Relaxed surfaces of ThSc6Hf7N14 (R-3)

Miller indices refer to the conventional cell with roughly a = 8.5 Å, c = 15.8 Å. A slab's termination, or an adsorbate's site, needn't be the most stable one. Unless it was free, the lattice is the bulk crystal's, which may come from another functional.

A (3-1-24) slab (35 Hf, 70 N, 30 Sc and 5 Th atoms), relaxed in r2SCAN:
140
Lattice="7.2363 0 0 -2.84 20.2205 0 0 0 25.0017" pbc="T T F"
Th 1.553 18.805 7.649
N 6.511 5.097 7.79
N 5.179 0.857 7.909
N 2.223 13.709 7.947
N 0.762 16.532 7.899
N 3.829 18.068 7.903
N -0.707 19.534 7.917
N 0.763 2.195 7.984
N 3.708 3.682 7.99
Sc 1.536 4.372 8.037
N 2.298 6.579 7.986
Sc 0.083 7.288 8.014
N 5.088 7.979 7.98
N 0.854 9.437 7.966
Sc -1.375 10.142 8.041
N 3.669 10.829 7.959
Hf 1.549 11.59 8.03
N -0.601 12.306 7.968
Sc 4.443 13.009 8.049
N -2.038 15.178 7.974
Sc 3.014 15.801 8.046
Hf 0.145 0.1 8.083
Sc 2.931 1.576 8.07
Hf 5.858 2.926 8.058
Hf 4.395 5.835 8.052
Hf 2.997 8.712 8.09
Hf 0.095 14.45 8.079
Hf -1.406 17.292 8.078
N 1.528 11.597 10.065
N 1.57 18.8 10.127
N 0.055 0.027 10.174
Hf 5.117 0.746 10.225
N 2.988 1.485 10.236
N 5.828 2.802 10.198
N 4.308 5.848 10.192
N 0.124 7.378 10.236
N 2.971 8.707 10.186
Hf 0.789 9.408 10.226
N -1.342 10.154 10.211
Sc 3.758 10.87 10.237
Hf -0.674 12.299 10.223
N 4.453 13.036 10.218
Sc 2.303 13.784 10.225
N 0.079 14.46 10.168
Hf -2.091 15.175 10.249
N 3.011 15.925 10.201
Sc 0.841 16.639 10.225
N -1.351 17.348 10.163
Hf 3.706 18.074 10.196
Sc -0.584 19.544 10.237
Sc 0.839 2.19 10.286
Hf 3.663 3.627 10.278
N 1.651 4.345 10.268
Th -0.628 5.098 10.267
Hf 2.262 6.55 10.278
Sc 5.157 8.025 10.273
N 3.722 18.102 12.334
Hf 2.997 15.91 12.445
Sc -1.303 17.36 12.431
Hf 1.54 18.822 12.43
Sc 0.089 0.076 12.453
N 5.118 0.743 12.467
Hf 2.976 1.483 12.501
N 0.835 2.223 12.534
Sc 5.863 2.89 12.548
N 3.701 3.636 12.521
N 2.266 6.53 12.535
N 5.181 7.979 12.529
Sc 3.026 8.664 12.523
N 0.804 9.312 12.504
Hf -1.365 10.125 12.508
N 3.842 10.832 12.515
Th 1.556 11.593 12.501
N -0.73 12.355 12.487
Hf 4.478 13.062 12.494
N 2.308 13.875 12.498
Sc 0.087 14.523 12.478
N -2.068 15.208 12.473
N 0.846 16.657 12.467
N -0.588 19.551 12.481
Hf 1.573 4.365 12.572
Sc 4.416 5.827 12.571
Hf 0.115 7.276 12.556
N -0.609 5.084 12.667
Sc 5.113 0.776 14.716
Sc -2.044 15.162 14.728
Hf 0.851 16.637 14.724
Th 3.741 18.089 14.735
N 1.462 18.842 14.734
Hf -0.55 19.56 14.724
N 0.125 0.164 14.803
N 2.965 1.481 14.765
Hf 0.836 2.22 14.777
N 5.898 2.94 14.827
Sc 3.697 3.642 14.764
Hf -0.593 5.113 14.805
N 4.464 5.839 14.839
Sc 2.272 6.548 14.776
N 0.102 7.262 14.801
Hf 5.203 8.012 14.753
N 3.034 8.726 14.833
Sc 0.81 9.403 14.777
N -1.34 10.15 14.784
Hf 3.786 10.888 14.779
Sc -0.646 12.317 14.764
N 4.454 13.032 14.791
Hf 2.323 13.779 14.776
N 0.141 14.48 14.816
N 2.989 15.808 14.765
N -1.195 17.339 14.809
N 1.542 4.386 14.875
N 1.584 11.59 14.937
Hf 0.094 0.04 16.944
Sc 3.022 1.39 16.932
Hf 5.808 2.866 16.919
Hf 4.518 5.895 16.923
Hf 3.017 8.737 16.923
Hf 0.116 14.475 16.912
Hf -1.282 17.352 16.95
N 5.19 0.771 17.018
Sc 0.099 7.386 16.955
N 5.151 8.009 17.028
Sc -1.331 10.178 16.953
N 3.714 10.881 17.034
Hf 1.564 11.596 16.972
N -0.556 12.357 17.043
Sc 4.488 13.045 16.961
N 2.259 13.749 17.035
N -1.975 15.208 17.022
Sc 3.03 15.899 16.988
N 0.814 16.608 17.015
Sc 1.577 18.815 16.965
N -0.596 19.505 17.011
N 0.774 2.109 17.093
N 3.819 3.653 17.085
N -0.717 5.118 17.099
N 2.351 6.654 17.103
N 0.89 9.478 17.055
N 3.838 18.09 17.211
Th 1.56 4.382 17.353

A (2-1-13) slab (28 Hf, 56 N, 24 Sc and 4 Th atoms), relaxed in r2SCAN with the first 41 atoms held:
112
Lattice="7.2363 0 0 2.1981 13.9054 0 0 0 28.7883" pbc="T T F"
Hf 5.143 13.863 12.125
N 0.791 0.65 12.225
Sc 5.864 1.323 12.321
N 3.628 1.969 12.406
Hf 1.463 2.762 12.555
N 6.683 3.479 12.674
Th 4.396 4.215 12.796
N 2.11 4.95 12.918
Hf 7.33 5.667 13.038
N 5.164 6.46 13.186
Sc 2.928 7.106 13.271
N 8.002 7.779 13.367
Hf 5.848 8.472 13.467
N 3.705 9.208 13.643
Sc 8.781 9.904 13.703
N 6.569 10.649 13.748
Hf 4.38 11.354 13.962
N 2.261 12.066 14.126
Sc 7.333 12.803 14.196
N 5.117 13.464 14.33
Hf 0.778 0.282 14.458
N 5.874 1.006 14.587
Sc 3.658 1.666 14.72
N 1.493 2.404 14.791
Hf 6.611 3.115 14.955
N 4.421 3.82 15.169
Sc 2.21 4.565 15.213
N 7.286 5.262 15.273
Hf 5.143 5.997 15.449
N 2.989 6.69 15.549
Sc 8.062 7.363 15.645
N 5.826 8.009 15.731
Hf 3.661 8.802 15.879
N 1.645 9.519 15.998
Th 6.594 10.255 16.12
N 4.308 10.99 16.242
Hf 2.292 11.707 16.362
N 7.362 12.5 16.51
Sc 5.126 13.146 16.596
N 2.964 13.819 16.692
Hf 5.848 0.607 16.791
Hf 5.743 2.391 7.947
N 3.786 3.035 8.04
Sc 1.598 3.662 8.152
N 6.512 4.276 8.201
Hf 4.393 5.086 8.447
N 2.244 5.709 8.453
Sc 7.296 6.397 8.667
N 5.087 7.133 8.689
Hf 2.936 7.805 8.946
N 8.046 8.519 8.948
Sc 5.874 9.129 9.128
N 3.605 9.877 9.107
Th 4.389 12.137 9.147
Hf 8.694 10.57 9.418
N 6.678 11.366 9.361
N 2.155 12.712 9.669
Hf 7.397 13.446 9.811
N 2.96 0.332 9.915
Sc 0.735 1.025 10.004
N 5.795 1.744 9.971
Hf 3.606 2.36 10.124
N 1.521 3.169 10.292
Sc 6.634 3.886 10.44
N 4.37 4.66 10.436
Hf 2.176 5.307 10.682
N 7.299 6.032 10.812
Sc 5.152 6.781 10.943
N 2.929 7.451 11.01
Hf 7.997 8.127 11.185
N 5.86 8.88 11.274
Sc 3.695 9.579 11.416
N 8.73 10.268 11.479
Hf 6.54 10.996 11.635
N 4.426 11.714 11.68
Sc 2.273 12.424 11.901
N 7.292 13.132 11.924
N 3.694 1.348 16.972
Sc 1.479 2.057 17.014
N 6.567 2.754 17.226
Hf 4.445 3.488 17.286
N 2.25 4.187 17.433
Sc 7.298 4.9 17.502
N 5.135 5.595 17.637
Hf 2.989 6.319 17.723
N 8.053 7.029 17.908
Sc 5.828 7.703 17.984
N 3.678 8.431 18.091
Hf 1.582 9.141 18.226
N 6.592 9.883 18.54
Sc 4.406 10.668 18.598
N 2.249 11.309 18.663
N 5.188 12.824 18.801
Sc 3.052 13.462 18.818
N 5.795 0.23 19.042
Hf 3.606 0.986 19.026
Hf 7.327 12.088 19.017
N 1.604 1.68 19.315
Hf 2.3 3.885 19.499
N 4.311 3.111 19.573
Th 6.588 2.356 19.705
N 7.382 4.595 19.81
Sc 5.122 5.312 19.772
N 2.94 5.917 19.955
Hf 8.021 6.677 19.976
N 5.927 7.337 20.218
Sc 3.72 7.998 20.224
N 1.531 8.682 20.423
Hf 6.479 9.512 20.567
N 4.395 9.967 20.648
Sc 2.241 10.597 20.78
N 7.523 11.294 20.881

A (10-11) slab (14 Hf, 28 N, 12 Sc and 2 Th atoms), relaxed in r2SCAN with the first 20 atoms held:
56
Lattice="7.2363 0 0 -2.1981 6.8943 0 0 0 28.7925" pbc="T T F"
N 1.433 6.501 12.14
Sc 3.57 1.914 12.341
N 3.561 4.182 12.635
Hf 3.586 6.414 12.834
N 5.806 1.825 12.987
Sc 5.777 4.136 13.307
N -1.507 6.389 13.59
Hf 0.735 1.758 13.791
N 0.705 4.009 14.038
Sc 0.654 6.263 14.278
N 2.751 1.683 14.515
Hf 2.824 3.979 14.767
N 2.865 6.109 15.008
Th 5.038 1.606 15.256
N 5.013 3.998 15.503
Hf 5.055 6.128 15.745
N 0.089 1.529 15.997
Sc -0.012 3.844 16.234
N -0.063 6.098 16.474
Hf 2.105 1.454 16.721
N 5.103 0.41 7.989
Th -2.159 6.816 8.208
Hf 5.143 2.44 8.306
N 5.263 4.555 8.41
N -0.072 2.365 8.842
Hf -0.009 4.519 9.277
N -0.028 6.754 9.353
Sc 2.093 2.231 9.658
N 2.084 4.501 9.841
Hf 2.083 6.731 9.86
N 4.326 2.143 10.207
Sc 4.228 4.438 10.482
N 4.291 6.684 10.657
Hf 6.509 2.001 10.999
N -0.719 4.313 11.21
Sc -0.756 6.601 11.464
N 1.412 1.985 11.677
Hf 1.44 4.272 11.968
N 2.137 3.712 16.948
Sc 2.1 5.961 17.143
N 4.255 1.4 17.545
Hf 4.268 3.702 17.619
N 4.305 5.923 17.838
Sc 6.533 1.318 18.132
N -0.797 3.62 18.425
Hf -0.679 5.877 18.666
N 1.429 1.192 18.904
Sc 1.478 3.512 19.11
N 1.413 5.819 19.254
Hf 3.681 1.158 19.503
N 3.667 3.418 19.743
Sc 3.524 5.702 19.858
N 5.712 1.082 20.228
Hf 5.671 3.483 20.371
N -1.677 5.608 20.58
Sc 0.451 0.843 20.856
